Relaxed structures: I-4 ZnIn2Te4(100) on Pn-3m Cu2O(110)

1 cell of ZnIn2Te4(100) on 3 of Cu2O(110), with [010] along [1-10]; the film is strained by +2.7% and −2.5% in the plane and +0.3% along its normal. The learned potential PET-MAD placed the film on the substrate, for up to three pairs of terminations. DFT then relaxed up to 6 Å on each side of the interface, with the rest of the substrate held and the rest of the film rigid, and the same atoms of each slab alone.

The interface (96 Cu, 16 In, 48 O, 32 Te and 8 Zn atoms), relaxed in r2SCAN+rVV10:
200
Lattice="0 5.996 0 -12.7194 0 0 0 0 64" pbc="T T F"
Cu -10.902 3.002 7.552
Cu -6.662 3.002 7.552
Cu -2.422 3.002 7.552
O -10.474 0.005 8.234
O -6.235 0.005 8.234
O -1.995 0.005 8.234
O -12.67 3.002 8.204
O -8.43 3.002 8.204
O -4.191 3.002 8.204
Cu -9.356 1.411 8.363
Cu -5.117 1.411 8.363
Cu -0.877 1.411 8.363
Cu -9.355 4.595 8.367
Cu -5.115 4.595 8.367
Cu -0.875 4.595 8.367
Cu -11.576 0.005 9.681
Cu -7.337 0.005 9.681
Cu -3.097 0.005 9.681
Cu -11.796 2.997 9.867
Cu -7.556 2.997 9.867
Cu -3.316 2.997 9.867
O -12.669 0.005 11.181
O -8.429 0.005 11.181
O -4.189 0.005 11.181
Cu -9.479 1.518 11.224
Cu -5.24 1.518 11.224
Cu -1 1.518 11.224
O -10.566 3.004 11.247
O -6.327 3.004 11.247
O -2.087 3.004 11.247
Cu -9.476 4.486 11.218
Cu -5.236 4.486 11.218
Cu -0.996 4.486 11.218
Cu -11.659 0 12.703
Cu -7.42 0 12.703
Cu -3.18 0 12.703
Cu -11.659 2.998 12.703
Cu -7.42 2.998 12.703
Cu -3.18 2.998 12.703
O -10.6 0 14.202
O -6.36 0 14.202
O -2.12 0 14.202
Cu -9.54 1.499 14.202
Cu -5.3 1.499 14.202
Cu -1.06 1.499 14.202
O -8.48 2.998 14.202
O -4.24 2.998 14.202
O 0 2.998 14.202
Cu -9.54 4.497 14.202
Cu -5.3 4.497 14.202
Cu -1.06 4.497 14.202
Cu -11.659 0 15.701
Cu -7.42 0 15.701
Cu -3.18 0 15.701
Cu -11.659 2.998 15.701
Cu -7.42 2.998 15.701
Cu -3.18 2.998 15.701
O -8.48 0 17.2
O -4.24 0 17.2
O 0 0 17.2
Cu -9.54 1.499 17.2
Cu -5.3 1.499 17.2
Cu -1.06 1.499 17.2
O -10.6 2.998 17.2
O -6.36 2.998 17.2
O -2.12 2.998 17.2
Cu -9.54 4.497 17.2
Cu -5.3 4.497 17.2
Cu -1.06 4.497 17.2
Cu -11.659 0 18.699
Cu -7.42 0 18.699
Cu -3.18 0 18.699
Cu -11.659 2.998 18.699
Cu -7.42 2.998 18.699
Cu -3.18 2.998 18.699
O -10.6 0 20.198
O -6.36 0 20.198
O -2.12 0 20.198
Cu -9.54 1.499 20.198
Cu -5.3 1.499 20.198
Cu -1.06 1.499 20.198
O -8.48 2.998 20.198
O -4.24 2.998 20.198
O 0 2.998 20.198
Cu -9.54 4.497 20.198
Cu -5.3 4.497 20.198
Cu -1.06 4.497 20.198
Cu -11.659 0 21.697
Cu -7.42 0 21.697
Cu -3.18 0 21.697
Cu -11.659 2.998 21.697
Cu -7.42 2.998 21.697
Cu -3.18 2.998 21.697
O -8.48 0 23.196
O -4.24 0 23.196
O 0 0 23.196
Cu -9.54 1.499 23.196
Cu -5.3 1.499 23.196
Cu -1.06 1.499 23.196
O -10.6 2.998 23.196
O -6.36 2.998 23.196
O -2.12 2.998 23.196
Cu -9.54 4.497 23.196
Cu -5.3 4.497 23.196
Cu -1.06 4.497 23.196
Cu -11.659 0 24.695
Cu -7.42 0 24.695
Cu -3.18 0 24.695
Cu -11.659 2.998 24.695
Cu -7.42 2.998 24.695
Cu -3.18 2.998 24.695
O -10.555 0.032 26.148
Cu -1.034 1.403 26.145
O -4.303 3.06 26.133
O -6.414 0.06 26.222
Cu -9.517 1.539 26.203
Cu -5.35 1.554 26.187
O -12.7 2.912 26.185
O -8.451 3.027 26.203
Cu -1.069 4.399 26.156
Cu -9.507 4.524 26.184
Cu -5.337 4.571 26.214
O -2.119 5.909 26.168
Cu -3.249 0.033 27.628
Cu -3.194 2.909 27.584
Cu -11.66 5.828 27.602
Cu -7.455 0.067 27.747
Cu -11.62 2.982 27.687
Cu -7.429 3.089 27.739
Cu -1.079 1.187 28.849
O -2.108 2.696 28.989
Cu -1.068 4.176 28.958
O -0.044 5.666 29.001
O -4.27 0.195 29.132
Cu -9.552 1.579 29.083
Cu -5.368 1.677 29.124
Cu -9.579 4.576 29.061
Cu -5.418 4.703 29.088
O -8.531 0.076 29.242
O -10.609 3.064 29.238
O -6.412 3.17 29.213
Cu -12.023 2.434 30.295
Cu -2.688 5.945 30.346
Cu -7.107 0.338 30.471
Te -3.98 4.049 31.474
Te -0.789 1.087 31.703
In -5.842 0.012 32.595
In -2.487 2.692 33.303
Zn -12.227 5.882 33.595
Te -10.159 1.238 34.284
Te -7.164 3.999 34.382
Te -4.114 0.948 34.719
Te -0.933 4.311 34.98
Zn -5.559 2.711 36.053
In -8.62 5.611 36.106
In -11.789 2.602 36.151
Te -3.856 4.27 37.44
Te -0.822 0.963 37.585
Te -7.196 1.427 37.749
Te -10.22 4.07 37.884
In -2.35 2.682 39.215
Zn -11.878 5.672 39.205
In -5.532 5.684 39.193
Te -10.216 1.272 40.526
Te -7.181 3.961 40.671
Te -0.836 4.425 40.834
Te -3.861 1.072 40.969
In -11.892 2.686 42.278
Zn -5.518 2.674 42.291
In -8.709 5.68 42.3
Te -3.856 4.27 43.611
Te -0.822 0.963 43.757
Te -7.196 1.427 43.92
Te -10.22 4.07 44.055
In -2.35 2.682 45.386
Zn -11.878 5.672 45.376
In -5.532 5.684 45.364
Te -10.216 1.272 46.697
Te -7.181 3.961 46.842
Te -0.836 4.425 47.006
Te -3.861 1.072 47.14
In -11.892 2.686 48.45
Zn -5.518 2.674 48.462
In -8.709 5.68 48.472
Te -3.856 4.27 49.782
Te -0.822 0.963 49.928
Te -7.196 1.427 50.091
Te -10.22 4.07 50.226
Zn -11.896 5.686 51.539
In -5.525 5.674 51.531
In -2.359 2.672 51.554
Te -10.112 1.151 52.845
Te -7.306 4.04 52.929
Te -0.852 4.42 53.214
Te -3.87 1.09 53.336
Zn -5.997 2.295 54.311
In -11.376 3.103 54.273
In -8.588 5.719 54.878
Te -6.924 1.246 56.394
Te -10.343 4.258 56.466

The strained slab of I-4 ZnIn2Te4(100) alone (16 In, 32 Te and 8 Zn atoms), relaxed in r2SCAN+rVV10:
56
Lattice="0 5.996 0 -12.7194 0 0 0 0 38.4" pbc="T T F"
Te -0.575 1.135 6.634
Te -4.056 4.088 6.567
In -2.248 2.666 8.118
Zn -12.39 0.063 8.712
In -5.025 5.293 8.756
Te -10.25 1.263 9.684
Te -7.234 3.973 9.817
Te -0.984 4.33 10.098
Te -3.763 1.245 10.183
In -11.901 2.7 11.469
Zn -5.57 2.684 11.482
In -8.742 5.701 11.491
Te -3.872 4.274 12.803
Te -0.838 0.967 12.949
Te -7.212 1.431 13.113
Te -10.236 4.074 13.247
In -2.366 2.686 14.578
Zn -11.894 5.676 14.569
In -5.548 5.688 14.556
Te -10.232 1.276 15.889
Te -7.197 3.965 16.035
Te -0.852 4.429 16.198
Te -3.877 1.076 16.333
In -11.908 2.69 17.642
Zn -5.534 2.678 17.654
In -8.725 5.684 17.664
Te -3.872 4.274 18.975
Te -0.838 0.967 19.12
Te -7.212 1.431 19.284
Te -10.236 4.074 19.418
In -2.366 2.686 20.75
Zn -11.894 5.676 20.74
In -5.548 5.688 20.728
Te -10.232 1.276 22.06
Te -7.197 3.965 22.206
Te -0.852 4.429 22.369
Te -3.877 1.076 22.504
In -11.908 2.69 23.813
Zn -5.534 2.678 23.825
In -8.725 5.684 23.835
Te -3.872 4.274 25.146
Te -0.838 0.967 25.291
Te -7.212 1.431 25.455
Te -10.236 4.074 25.59
In -2.375 2.676 26.917
Zn -11.912 5.69 26.902
In -5.541 5.678 26.894
Te -10.128 1.155 28.209
Te -7.322 4.044 28.293
Te -0.868 4.424 28.577
Te -3.886 1.094 28.699
In -11.392 3.107 29.636
Zn -6.013 2.299 29.675
In -8.604 5.723 30.242
Te -6.94 1.25 31.757
Te -10.359 4.262 31.829
